Relaxed point defects in SnZr3O8 (P2)

Each is one defect in a periodic cell, named by the atoms that it adds and removes. Nearby atoms may have rearranged, and its site needn't be the most stable one. Unless it was free, the lattice is the bulk crystal's, which may come from another functional.

O in place of one Zr atom (O65Sn8Zr23, charge -5, atomic moments summing to 0.9 μB), loosely relaxed in r2SCAN:
96
Lattice="0 11.408 0 -9.9136 5.704 0.0562 -0.0977 5.704 10.4427" pbc="T T T"
Sn -0.006 6.753 0.011
Zr -2.445 9.651 0.027
Sn -5.025 6.831 0.056
O -3.918 5.159 0.929
O -3.619 8.003 0.936
O -3.916 10.822 0.865
O -3.695 13.722 0.941
O -8.73 13.932 0.882
O -8.698 16.83 1.049
O -8.663 11.328 1.236
O -9.159 8.267 1.264
O -1.242 11.99 1.621
O -1.193 6.326 1.658
O -6.462 14.864 1.731
O -1.589 3.564 1.765
O -1.398 9.181 1.753
O -6.015 12.088 1.756
O -6.006 6.266 1.851
O -6.334 9.137 1.926
Zr -7.537 7.604 2.318
Zr -9.817 10.252 2.514
Zr -7.643 13.06 2.465
Zr -5.035 4.564 2.623
Zr -5.031 10.339 2.611
Zr -2.51 13.218 2.649
Zr -9.903 16.121 2.646
Zr -2.495 7.469 2.655
O -3.584 9.167 3.518
O -8.641 14.79 3.486
O -3.821 6.24 3.599
O -8.559 9.133 3.623
O -3.862 12.032 3.602
O -3.628 14.834 3.584
O -8.833 17.745 3.583
O -8.841 11.957 3.659
O -6.409 13.585 4.247
O -1.112 5.065 4.252
O -1.141 10.822 4.28
O -1.359 13.648 4.333
O -6.1 16.398 4.341
O -6.368 7.871 4.358
O -1.378 7.923 4.374
O -6.092 10.767 4.39
Sn -5.037 6.624 5.203
Zr -2.527 9.611 5.225
Sn -5.077 12.418 5.24
Zr -7.549 15.153 5.225
Zr -2.522 15.361 5.235
Zr -7.443 9.43 5.286
Sn -9.93 12.325 5.307
Sn -9.905 18.112 5.291
O -3.701 7.95 6.091
O -3.709 13.667 6.137
O -8.852 10.72 6.211
O -3.89 10.848 6.17
O -8.613 13.583 6.169
O -8.884 16.474 6.166
O -3.907 16.511 6.219
O -8.574 19.285 6.272
O -1.205 6.268 6.894
O -1.485 9.174 6.946
O -1.211 12.034 6.867
O -1.408 14.844 6.898
O -6.428 14.873 6.881
O -6.123 17.682 6.855
O -6.354 9.087 7.038
O -6.13 12.062 6.973
Zr -2.589 7.482 7.793
Zr -5.054 10.398 7.844
Zr -2.567 13.215 7.827
Zr -9.947 10.308 7.905
Zr -9.96 16.041 7.927
Zr -5.139 16.003 7.978
Zr -7.35 18.753 8.051
Zr -7.416 13.367 8.182
O -3.675 9.177 8.716
O -8.678 14.824 8.651
O -3.443 15.004 8.671
O -8.926 12.007 8.823
O -8.981 17.795 8.781
O -3.878 17.75 8.818
O -8.542 20.572 8.786
O -3.853 12.014 8.859
O -5.683 14.106 9.149
O -6.32 17.024 9.27
O -1.495 8.013 9.523
O -6.15 10.928 9.516
O -1.402 13.713 9.543
O -1.173 10.83 9.6
O -1.137 16.555 9.573
O -6.316 19.582 9.667
Sn -0.127 6.852 10.43
Zr -2.647 9.669 10.447
O -7.151 13.158 10.351
Sn -5.083 18.153 10.465
Zr -7.548 21.158 10.473

O in place of one Sn atom (O65Sn7Zr24, charge -2), loosely relaxed in r2SCAN:
96
Lattice="0 11.408 0 -9.9136 5.704 0.0562 -0.0977 5.704 10.4427" pbc="T T T"
O -0.056 1.533 0.69
O -3.83 5.13 0.928
O -3.635 7.979 0.891
O -8.793 10.85 0.937
O -3.545 13.611 0.884
O -3.862 10.852 0.951
O -8.639 13.749 0.998
O -8.939 8.131 1.315
O -8.461 16.573 1.256
O -5.994 6.339 1.741
O -1.074 6.335 1.683
O -6.48 9.11 1.736
O -1.403 9.245 1.691
O -6.107 11.981 1.66
O -6.297 14.818 1.71
O -1.503 3.51 1.756
O -0.781 12.271 1.757
Zr -4.953 4.605 2.617
Zr -2.49 7.458 2.571
Zr -9.871 10.236 2.606
Zr -5.051 10.292 2.603
Zr -9.799 16.014 2.592
Zr -7.462 7.33 2.716
Zr -7.435 13.191 2.654
Zr -2.492 13.204 2.681
O -3.64 9.118 3.453
O -3.89 11.987 3.547
O -3.569 14.806 3.533
O -3.827 6.278 3.568
O -8.542 9.088 3.62
O -8.798 11.965 3.551
O -8.549 14.796 3.61
O -8.745 17.596 3.78
O -1.132 5.103 4.223
O -1.207 10.91 4.153
O -6.313 7.943 4.33
O -1.355 7.972 4.253
O -6.132 10.816 4.303
O -6.307 13.682 4.344
O -6.105 16.526 4.296
O -1.336 13.658 4.362
Zr -2.546 9.645 5.11
Sn -4.99 6.691 5.227
Sn -9.951 12.382 5.216
Sn -5.012 12.408 5.239
Zr -7.521 9.591 5.301
Sn -0.069 12.324 5.294
Zr -7.52 15.336 5.318
Zr -2.444 15.318 5.261
O -3.705 7.989 6.1
O -8.911 10.779 6.135
O -3.912 10.826 6.128
O -3.673 13.669 6.125
O -3.877 16.539 6.147
O -8.632 13.624 6.161
O -8.641 19.305 6.191
O -8.949 16.422 6.294
O -1.477 9.145 6.72
O -1.194 6.303 6.814
O -1.235 11.929 6.923
O -6.158 11.987 6.887
O -1.444 14.835 6.942
O -6.175 17.683 6.876
O -6.447 9.116 7.003
O -6.393 14.845 6.961
Zr -2.517 7.514 7.803
Zr -5.048 10.325 7.828
Zr -2.533 13.193 7.847
Zr -5.01 16.038 7.812
Zr -7.552 13.113 7.906
Zr -7.549 18.827 7.905
Zr -0.09 4.748 7.967
Zr -0.255 10.154 7.981
O -8.693 11.8 8.732
O -3.955 12.033 8.744
O -3.699 14.835 8.741
O -3.956 17.753 8.743
O -3.763 9.123 8.762
O -8.581 14.817 8.788
O -8.907 17.632 8.846
O -8.668 20.474 8.819
O -1.33 8.471 9.122
O -1.414 16.601 9.389
O -6.128 10.834 9.548
O -1.406 13.74 9.545
O -6.168 16.552 9.514
O -1.32 11.005 9.553
O -6.425 13.65 9.648
O -6.409 19.356 9.599
Zr -2.55 9.566 10.404
Zr -7.506 15.354 10.417
Zr -2.561 15.367 10.406
Sn -5.039 18.131 10.445
Sn -5.029 12.399 10.457
Sn -10.008 18.172 10.495
Zr -7.561 21.075 10.457

O in place of one Sn atom (O65Sn7Zr24, charge -4), loosely relaxed in r2SCAN:
96
Lattice="0 11.408 0 -9.9136 5.704 0.0562 -0.0977 5.704 10.4427" pbc="T T T"
Sn -0.002 6.795 0.005
Zr -2.526 4.031 0.088
Sn -4.957 6.737 0.064
Zr -7.459 9.583 0.057
Zr -2.444 9.669 0.084
O -3.631 7.988 0.923
O -3.906 10.874 0.933
O -8.708 11.011 0.924
O -3.633 13.725 0.867
O -8.649 13.808 0.948
O -3.82 5.246 1.072
O -8.583 16.647 1.187
O -8.705 8.442 1.266
O -1.115 6.214 1.64
O -1.456 3.443 1.721
O -1.352 9.036 1.724
O -6.296 9.162 1.733
O -6.07 12.073 1.722
O -6.381 14.914 1.698
O -6.065 6.372 1.752
O -1.37 11.76 1.838
Zr -9.775 10.179 2.5
Zr -2.491 7.383 2.578
Zr -7.559 7.481 2.614
Zr -4.985 10.355 2.643
Zr -2.478 13.149 2.574
Zr -7.484 13.26 2.609
Zr -9.926 16.122 2.556
Zr -5.039 4.62 2.692
O -3.592 9.128 3.461
O -8.813 11.982 3.495
O -3.881 6.295 3.609
O -3.872 12.007 3.594
O -8.569 14.84 3.601
O -3.634 14.856 3.55
O -8.55 9.126 3.699
O -8.851 17.719 3.674
O -1.101 5.027 4.18
O -6.328 7.947 4.35
O -1.398 7.87 4.293
O -1.383 13.599 4.333
O -6.317 13.675 4.334
O -1.092 10.736 4.388
O -6.1 10.817 4.362
O -6.148 16.525 4.365
Zr -2.534 9.555 5.174
Sn -9.947 12.31 5.183
Zr -2.466 15.295 5.216
Sn -5.005 6.7 5.271
Zr -7.453 9.555 5.329
Sn -0.067 12.342 5.283
Sn -4.996 12.421 5.256
Zr -7.536 15.279 5.306
O -3.695 7.962 6.148
O -8.862 10.779 6.111
O -3.874 10.818 6.167
O -8.64 13.582 6.158
O -3.674 13.666 6.158
O -3.891 16.503 6.155
O -8.616 19.302 6.21
O -8.874 16.471 6.301
O -1.172 6.285 6.813
O -1.438 9.129 6.833
O -6.107 12.001 6.932
O -1.429 14.826 6.919
O -6.145 17.703 6.927
O -1.187 11.986 6.957
O -6.373 14.827 6.963
O -6.406 9.129 7.055
Zr -2.427 7.538 7.923
Zr -4.997 10.334 7.868
Zr -7.546 13.118 7.906
Zr -2.523 13.218 7.879
Zr -5.008 16.036 7.857
Zr -7.527 18.824 7.939
Zr -0.163 10.252 7.952
Zr -9.978 10.428 7.973
O -8.531 14.84 8.741
O -3.646 9.172 8.799
O -8.518 11.658 8.753
O -3.929 12.034 8.816
O -3.673 14.861 8.796
O -8.916 17.66 8.845
O -3.941 17.77 8.752
O -8.69 20.434 8.796
O -1.167 8.672 9.326
O -1.288 16.345 9.42
O -1.166 7.183 9.502
O -1.317 11.012 9.521
O -6.184 16.581 9.529
O -6.034 10.803 9.618
O -6.414 13.653 9.636
O -1.446 13.693 9.578
O -6.414 19.403 9.605
Sn -5.067 18.149 10.442
Zr -7.641 21.188 10.417

O in place of one Sn atom (O65Sn7Zr24, charge -6), loosely relaxed in r2SCAN:
96
Lattice="0 11.408 0 -9.9136 5.704 0.0562 -0.0977 5.704 10.4427" pbc="T T T"
Sn -4.887 6.77 0.027
Zr -2.197 9.818 0.038
O -0.003 10.171 0.016
Zr -7.469 9.56 0.07
O -3.769 5.2 0.938
O -3.533 8.042 0.855
O -3.849 10.886 0.904
O -8.717 11.003 0.892
O -3.64 13.7 0.89
O -8.597 13.775 0.958
O -8.703 8.433 1.255
O -8.162 5.58 1.451
O -1.449 3.466 1.743
O -1.046 6.316 1.686
O -6.295 9.166 1.726
O -6.067 12.077 1.748
O -6.372 14.943 1.695
O -5.814 6.5 1.809
O -1.291 11.929 1.78
O -1.449 9.158 1.867
Zr -9.861 16.256 2.371
Zr -9.757 10.185 2.489
Zr -4.971 4.663 2.592
Zr -7.544 7.373 2.566
Zr -2.48 7.454 2.564
Zr -4.949 10.331 2.598
Zr -2.492 13.19 2.63
Zr -7.451 13.303 2.653
O -3.657 9.088 3.519
O -8.754 11.964 3.509
O -8.565 14.893 3.547
O -3.612 14.881 3.544
O -3.783 6.254 3.642
O -3.881 12.009 3.578
O -8.56 9.09 3.667
O -8.875 17.708 3.732
O -1.054 5.007 4.181
O -6.352 7.897 4.335
O -1.377 7.858 4.307
O -6.101 10.784 4.335
O -1.15 10.757 4.324
O -6.12 16.515 4.292
O -1.414 13.609 4.388
O -6.317 13.675 4.364
Sn -5.006 6.689 5.248
Zr -2.512 9.532 5.184
Sn -9.903 12.3 5.181
Sn -5.008 12.373 5.249
Zr -2.458 15.358 5.223
Zr -7.501 9.532 5.311
Sn -0.112 12.298 5.31
Zr -7.558 15.358 5.271
O -8.601 13.607 6.106
O -3.695 13.673 6.131
O -3.659 7.893 6.163
O -8.867 10.756 6.175
O -3.913 10.783 6.159
O -3.894 16.512 6.205
O -8.636 19.266 6.186
O -8.961 16.413 6.316
O -1.129 6.309 6.768
O -1.456 9.093 6.832
O -6.135 12.01 6.919
O -1.446 14.896 6.947
O -6.228 17.664 6.857
O -6.363 9.092 6.981
O -1.255 11.969 6.987
O -6.403 14.88 6.952
Zr -2.56 13.303 7.843
Zr -2.466 7.376 7.932
Zr -5.065 10.333 7.897
Zr -7.527 13.188 7.863
Zr -5.046 16.069 7.903
Zr -7.536 18.861 7.93
Zr -0.256 10.185 8.006
Zr -0.151 4.848 8.111
O -8.581 20.558 8.637
O -8.702 11.905 8.729
O -3.946 12.077 8.746
O -4.192 17.903 8.691
O -3.717 9.165 8.766
O -8.568 14.867 8.754
O -3.639 14.945 8.799
O -8.964 17.718 8.811
O -1.841 16.985 9.043
O -1.309 8.431 9.247
O -1.41 13.78 9.534
O -6.155 10.879 9.598
O -1.299 11.009 9.6
O -6.375 13.696 9.603
O -6.241 16.604 9.56
O -6.479 19.449 9.636
Zr -2.545 9.564 10.423
Sn -0.098 12.522 10.44
Sn -5.128 18.177 10.468
Zr -7.817 21.229 10.458

O in place of one Sn atom (O65Sn7Zr24, charge -1, atomic moments summing to 0.9 μB), loosely relaxed in r2SCAN:
96
Lattice="0 11.408 0 -9.9136 5.704 0.0562 -0.0977 5.704 10.4427" pbc="T T T"
Sn -9.903 12.454 0.058
O -0.055 1.372 0.602
O -3.671 8.003 0.913
O -8.864 10.74 0.937
O -3.563 13.653 0.887
O -3.834 5.164 0.97
O -3.851 10.877 0.96
O -8.602 13.673 1.01
O -8.984 7.852 1.127
O -8.578 16.455 1.19
O -6.128 11.95 1.62
O -0.828 12.217 1.624
O -1.439 3.475 1.721
O -6.059 6.32 1.72
O -1.103 6.333 1.673
O -6.504 9.094 1.726
O -1.421 9.231 1.695
O -6.3 14.806 1.72
Zr -4.981 4.618 2.634
Zr -2.517 7.475 2.577
Zr -5.049 10.292 2.594
Zr -9.804 15.939 2.63
Zr -9.933 10.319 2.676
Zr -7.401 13.167 2.675
Zr -2.545 13.243 2.68
Zr -7.387 7.368 2.815
O -8.552 9.09 3.545
O -3.646 9.136 3.481
O -3.912 12.01 3.537
O -3.567 14.818 3.523
O -3.864 6.309 3.569
O -8.813 11.985 3.577
O -8.529 14.776 3.629
O -8.784 17.622 3.703
O -1.343 7.999 4.25
O -1.217 10.913 4.151
O -1.187 5.154 4.257
O -6.152 10.841 4.276
O -1.323 13.679 4.323
O -6.139 16.584 4.29
O -6.278 7.975 4.365
O -6.273 13.702 4.353
Zr -2.538 9.641 5.145
Sn -0.05 6.716 5.185
Sn -4.956 6.7 5.264
Zr -7.548 9.629 5.291
Sn -0.074 12.332 5.259
Sn -5.005 12.404 5.254
Zr -7.495 15.333 5.342
Zr -2.442 15.288 5.295
O -3.672 7.987 6.136
O -8.931 10.79 6.129
O -3.918 10.822 6.135
O -3.653 13.654 6.136
O -3.868 16.528 6.141
O -8.633 19.31 6.145
O -8.625 13.637 6.18
O -8.928 16.448 6.274
O -1.178 6.321 6.847
O -1.454 9.145 6.762
O -1.219 11.942 6.899
O -6.158 11.985 6.892
O -6.155 17.689 6.881
O -6.468 9.138 6.977
O -6.37 14.845 6.969
O -1.429 14.823 6.954
Zr -5.059 10.32 7.84
Zr -4.978 16.033 7.81
Zr -2.484 7.517 7.864
Zr -7.537 13.117 7.92
Zr -2.515 13.165 7.879
Zr -7.55 18.835 7.879
Zr -0.089 4.749 7.981
Zr -0.22 10.181 7.972
O -8.683 11.798 8.745
O -3.676 14.829 8.746
O -3.731 9.149 8.767
O -3.961 12.029 8.765
O -8.559 14.829 8.788
O -3.934 17.748 8.755
O -8.67 20.459 8.81
O -8.87 17.622 8.87
O -1.313 8.461 9.216
O -1.408 16.624 9.395
O -1.337 11.049 9.497
O -6.138 16.573 9.493
O -6.127 10.832 9.563
O -6.419 13.676 9.649
O -1.388 13.755 9.563
O -6.385 19.363 9.561
Zr -2.553 9.627 10.41
Zr -7.467 15.414 10.39
Zr -2.557 15.38 10.409
Sn -5.027 18.149 10.44
Zr -7.56 21.041 10.446
Sn -5.048 12.412 10.465

O in place of one Sn atom (O65Sn7Zr24, charge -3, atomic moments summing to 0.9 μB), loosely relaxed in r2SCAN:
96
Lattice="0 11.408 0 -9.9136 5.704 0.0562 -0.0977 5.704 10.4427" pbc="T T T"
Sn -4.935 6.725 0.028
Zr -7.447 9.601 0.052
O -3.637 13.719 0.848
O -3.616 7.989 0.881
O -3.861 10.867 0.89
O -8.651 11.077 0.935
O -3.827 5.209 0.976
O -0.988 1.276 1.116
O -8.696 13.875 1.051
O -8.656 16.6 1.163
O -8.715 8.496 1.272
O -1.039 6.328 1.646
O -1.523 3.647 1.74
O -6.088 6.354 1.709
O -1.391 9.094 1.666
O -6.286 9.161 1.722
O -6.027 12.05 1.702
O -6.374 14.897 1.699
O -1.417 11.625 1.842
Zr -9.765 10.242 2.491
Zr -5.02 4.654 2.619
Zr -2.481 7.404 2.552
Zr -7.562 7.496 2.606
Zr -4.942 10.335 2.609
Zr -7.418 13.188 2.62
Zr -2.542 13.333 2.596
Zr -9.779 15.841 2.598
O -3.576 9.11 3.456
O -8.758 11.953 3.542
O -3.839 12.021 3.54
O -3.623 14.854 3.536
O -3.865 6.293 3.57
O -8.854 17.661 3.596
O -8.573 9.114 3.694
O -8.497 14.757 3.661
O -1.091 5.059 4.196
O -1.334 7.9 4.248
O -6.337 7.937 4.332
O -1.072 10.713 4.271
O -6.077 10.801 4.315
O -1.349 13.604 4.286
O -6.282 13.657 4.328
O -6.116 16.507 4.338
Sn -4.999 6.7 5.234
Zr -2.511 9.568 5.152
Sn -9.919 12.328 5.197
Sn -4.972 12.394 5.222
Zr -2.44 15.325 5.227
Zr -7.469 9.579 5.3
Sn -9.957 18.001 5.285
Zr -7.464 15.283 5.362
O -3.665 7.949 6.123
O -3.871 10.815 6.127
O -3.643 13.654 6.115
O -8.873 10.767 6.157
O -8.612 13.584 6.176
O -3.868 16.52 6.15
O -8.625 19.279 6.177
O -8.878 16.435 6.283
O -1.147 6.304 6.821
O -1.431 9.109 6.791
O -1.199 11.939 6.892
O -6.119 11.998 6.89
O -1.423 14.828 6.903
O -6.152 17.681 6.89
O -6.428 9.116 7.025
O -6.349 14.807 6.991
Zr -5.025 10.341 7.819
Zr -2.513 13.185 7.82
Zr -5.006 16.05 7.849
Zr -0.09 4.721 7.943
Zr -2.457 7.484 7.876
Zr -7.542 13.086 7.923
Zr -7.534 18.824 7.901
Zr -0.193 10.193 7.961
O -3.718 9.15 8.724
O -3.667 14.84 8.739
O -3.958 17.779 8.745
O -8.61 11.705 8.786
O -3.911 12.028 8.77
O -8.557 14.821 8.762
O -8.914 17.664 8.821
O -8.695 20.447 8.822
O -1.33 8.434 9.242
O -1.439 16.622 9.328
O -1.274 11.033 9.526
O -1.377 13.774 9.502
O -6.173 16.576 9.516
O -6.078 10.837 9.556
O -6.41 13.656 9.632
O -6.449 19.385 9.613
Zr -2.562 9.657 10.376
Zr -2.544 15.372 10.414
Sn -5.071 18.149 10.424
Zr -7.616 21.182 10.416
Sn -9.973 18.248 10.482

O in place of one Sn atom (O65Sn7Zr24, charge -5, atomic moments summing to 0.9 μB), loosely relaxed in r2SCAN:
96
Lattice="0 11.408 0 -9.9136 5.704 0.0562 -0.0977 5.704 10.4427" pbc="T T T"
Sn -4.89 6.773 0.031
Zr -7.469 9.574 0.063
Zr -2.295 9.852 0.056
O -9.892 15.851 0.081
O -3.54 8.048 0.85
O -3.893 10.881 0.91
O -8.706 11.028 0.899
O -3.632 13.694 0.887
O -3.771 5.211 0.952
O -8.637 13.838 0.955
O -8.713 8.45 1.253
O -8.247 5.566 1.409
O -1.444 3.45 1.741
O -1.051 6.309 1.678
O -6.304 9.165 1.725
O -1.326 11.84 1.729
O -6.077 12.086 1.745
O -6.379 14.955 1.69
O -5.865 6.476 1.79
O -1.437 9.142 1.831
Zr -9.756 10.187 2.485
Zr -9.868 16.218 2.469
Zr -4.971 4.662 2.605
Zr -7.56 7.394 2.561
Zr -2.485 7.443 2.557
Zr -4.98 10.334 2.627
Zr -2.472 13.162 2.612
Zr -7.46 13.305 2.644
O -3.651 9.094 3.504
O -8.759 11.973 3.506
O -3.614 14.861 3.533
O -3.8 6.257 3.631
O -3.88 12.011 3.575
O -8.566 14.887 3.571
O -8.557 9.098 3.672
O -8.879 17.719 3.73
O -1.059 5.01 4.175
O -6.352 7.906 4.332
O -1.382 7.863 4.293
O -6.109 10.793 4.349
O -1.135 10.752 4.319
O -6.12 16.51 4.305
O -1.409 13.594 4.372
O -6.319 13.678 4.353
Sn -5.007 6.695 5.248
Zr -2.519 9.526 5.18
Sn -9.91 12.307 5.172
Sn -5.005 12.388 5.248
Zr -2.466 15.346 5.2
Zr -7.494 9.527 5.319
Sn -0.104 12.306 5.321
Zr -7.546 15.347 5.298
O -3.905 10.79 6.147
O -8.602 13.595 6.121
O -3.688 13.674 6.146
O -3.658 7.901 6.162
O -8.877 10.756 6.177
O -3.892 16.509 6.192
O -8.63 19.271 6.199
O -8.955 16.418 6.32
O -1.13 6.315 6.765
O -1.457 9.096 6.828
O -6.133 12.012 6.92
O -1.444 14.888 6.924
O -6.216 17.664 6.861
O -6.361 9.094 6.994
O -1.254 11.976 6.989
O -6.4 14.861 6.966
Zr -2.453 7.387 7.938
Zr -5.033 10.335 7.871
Zr -7.542 13.159 7.883
Zr -2.548 13.308 7.855
Zr -5.043 16.07 7.891
Zr -7.529 18.849 7.936
Zr -0.145 4.813 8.025
Zr -0.259 10.189 8.01
O -4.155 17.886 8.707
O -8.58 20.549 8.663
O -3.709 9.165 8.769
O -8.688 11.839 8.769
O -3.936 12.09 8.75
O -8.572 14.856 8.755
O -3.635 14.955 8.809
O -8.963 17.716 8.817
O -1.768 16.966 9.074
O -1.303 8.448 9.249
O -1.358 13.865 9.541
O -6.246 16.619 9.543
O -6.121 10.88 9.585
O -1.315 11.036 9.591
O -6.384 13.693 9.608
O -6.475 19.456 9.643
Zr -2.547 9.577 10.431
Sn -0.099 12.527 10.441
Zr -7.716 21.245 10.44
Sn -5.128 18.182 10.466

O in place of one Sn atom (O65Sn7Zr24, charge +1, atomic moments summing to 0.8 μB), loosely relaxed in r2SCAN:
96
Lattice="0 11.408 0 -9.9136 5.704 0.0562 -0.0977 5.704 10.4427" pbc="T T T"
Sn -4.973 6.761 0.028
Zr -2.443 9.696 0.025
Zr -2.487 4.089 0.122
O -9.085 8.08 0.763
O -3.604 13.728 0.881
O -3.857 5.217 1.03
O -3.699 8.04 0.956
O -8.816 10.853 0.996
O -3.895 10.863 0.951
O -8.605 13.698 0.965
O -8.677 16.531 1.102
O -1.197 6.243 1.614
O -1.43 3.427 1.748
O -6.104 6.322 1.688
O -6.529 9.113 1.687
O -1.397 9.101 1.707
O -1.331 11.782 1.705
O -6.123 11.965 1.651
O -6.353 14.831 1.714
Zr -2.527 7.464 2.605
Zr -5.034 10.259 2.602
Zr -7.45 13.172 2.643
Zr -2.579 13.187 2.622
Zr -9.86 16.002 2.585
Zr -5.042 4.621 2.664
Zr -9.933 10.328 2.682
Zr -7.404 7.425 2.762
O -8.55 9.108 3.523
O -3.924 11.981 3.537
O -3.64 14.84 3.526
O -3.888 6.305 3.597
O -3.614 9.147 3.554
O -8.836 11.993 3.596
O -8.54 14.807 3.591
O -8.881 17.725 3.569
O -1.16 5.122 4.297
O -1.38 7.937 4.332
O -6.286 7.969 4.338
O -6.138 10.813 4.297
O -1.15 10.809 4.295
O -6.289 13.679 4.347
O -1.391 13.657 4.298
O -6.18 16.599 4.298
Zr -2.48 9.576 5.229
Sn -5 12.365 5.245
Sn -0.068 12.391 5.202
Zr -2.517 15.272 5.218
Sn -4.978 6.695 5.273
Zr -7.521 9.615 5.297
Sn -9.943 12.396 5.279
Zr -7.486 15.286 5.273
O -3.696 13.651 6.147
O -8.62 19.347 6.139
O -3.659 7.93 6.224
O -8.866 10.82 6.223
O -3.873 10.795 6.192
O -8.613 13.658 6.182
O -8.842 16.538 6.198
O -3.862 16.537 6.181
O -1.133 6.314 6.894
O -6.088 11.976 6.944
O -1.165 12.001 6.899
O -1.465 14.8 6.902
O -6.126 17.703 6.907
O -6.395 9.149 6.956
O -1.43 9.1 6.99
O -6.373 14.835 6.966
Zr -4.982 16.022 7.844
Zr -0.173 4.602 7.916
Zr -2.523 7.405 7.854
Zr -4.963 10.257 7.896
Zr -7.438 13.181 7.858
Zr -2.549 13.168 7.858
Zr -9.981 16.042 7.874
Zr -7.494 18.873 7.876
O -8.583 14.827 8.75
O -3.472 9.131 8.823
O -8.687 11.778 8.779
O -3.663 14.824 8.783
O -3.949 17.743 8.792
O -8.63 20.508 8.777
O -3.885 11.967 8.851
O -8.813 17.656 8.878
O -1.435 16.614 9.318
O -6.116 10.861 9.536
O -1.205 10.887 9.491
O -1.38 13.74 9.528
O -6.165 16.609 9.486
O -6.326 19.439 9.535
O -6.415 13.72 9.609
O -1.018 8.104 9.703
O -0.142 7.346 10.441
Zr -7.521 15.471 10.381
Sn -10.01 18.15 10.496
Sn -5.054 18.173 10.469
Zr -7.571 21.092 10.456

Zr in place of one O atom (O63Sn8Zr25, charge +2), loosely relaxed in r2SCAN:
96
Lattice="0 11.408 0 -9.9136 5.704 0.0562 -0.0977 5.704 10.4427" pbc="T T T"
Sn -0.026 6.613 0.041
Sn -4.786 6.767 0.048
Zr -7.727 6.389 0.08
Zr -7.357 9.654 0.111
Zr -2.394 9.672 0.057
Zr -7.4 14.794 0.069
Sn -0.369 1.487 0.32
O -3.676 13.668 0.888
O -3.882 5.151 1.001
O -3.575 8.018 0.973
O -8.897 10.644 0.991
O -3.853 10.812 1.005
O -8.537 13.42 1.065
O -8.606 16.265 1.084
O -1.338 3.271 1.546
O -6.147 6.343 1.601
O -6.131 11.9 1.61
O -1.182 6.182 1.671
O -1.306 9.062 1.699
O -6.334 9.108 1.79
O -1.333 11.848 1.806
O -6.282 14.705 1.806
Zr -5.014 4.621 2.648
Zr -2.632 13.184 2.63
Zr -0.089 4.536 2.653
Zr -2.445 7.467 2.671
Zr -4.99 10.3 2.697
Zr -9.919 15.975 2.692
Zr -7.333 13.018 2.847
Zr -7.281 7.469 2.946
O -3.933 6.366 3.524
O -8.503 9.126 3.54
O -3.511 9.202 3.512
O -3.601 14.9 3.533
O -8.881 11.947 3.617
O -8.496 14.806 3.568
O -8.849 17.716 3.563
O -3.884 12.002 3.655
O -6.281 11.132 4.197
O -1.342 13.757 4.243
O -6.272 16.86 4.161
O -1.246 5.197 4.261
O -1.35 8.035 4.333
O -6.09 8.286 4.392
O -1.072 10.822 4.363
O -6.219 13.86 4.418
Sn -0.096 6.735 5.213
Sn -4.946 6.8 5.241
Sn -0.075 12.459 5.176
Zr -7.493 15.482 5.189
Zr -2.54 9.704 5.258
Zr -7.51 9.778 5.274
Sn -4.982 12.495 5.309
Zr -2.48 15.311 5.274
O -8.62 19.427 6.033
O -3.669 8.058 6.116
O -8.717 13.823 6.09
O -3.852 16.611 6.11
O -8.923 10.883 6.174
O -3.989 10.857 6.184
O -3.679 13.751 6.222
O -8.755 16.7 6.289
O -1.174 6.337 6.907
O -1.467 9.194 6.939
O -6.19 12.036 6.897
O -1.174 12.037 6.859
O -6.403 14.95 6.896
O -6.089 17.728 6.857
O -6.514 9.184 6.971
O -1.411 14.869 6.968
Zr -7.541 13.364 7.661
Zr -7.592 18.794 7.714
Zr -2.593 7.489 7.776
Zr -4.922 16.017 7.807
Zr -5.16 10.358 7.888
Zr -2.471 13.193 7.911
Zr -9.971 16.037 7.886
Zr -9.974 10.394 7.991
O -8.65 11.985 8.637
O -3.777 9.173 8.72
O -3.92 11.987 8.8
O -8.605 14.848 8.841
O -3.606 14.837 8.81
O -3.887 17.667 8.767
O -8.624 20.473 8.771
O -8.868 17.683 8.876
O -1.608 8.118 9.439
O -1.275 10.882 9.451
O -6.08 16.424 9.488
O -1.196 16.629 9.542
O -6.338 19.206 9.451
O -6.425 13.547 9.609
O -1.366 13.687 9.597
O -6.246 10.766 9.681
Zr -2.686 9.664 10.363
Sn -5.017 18.013 10.438
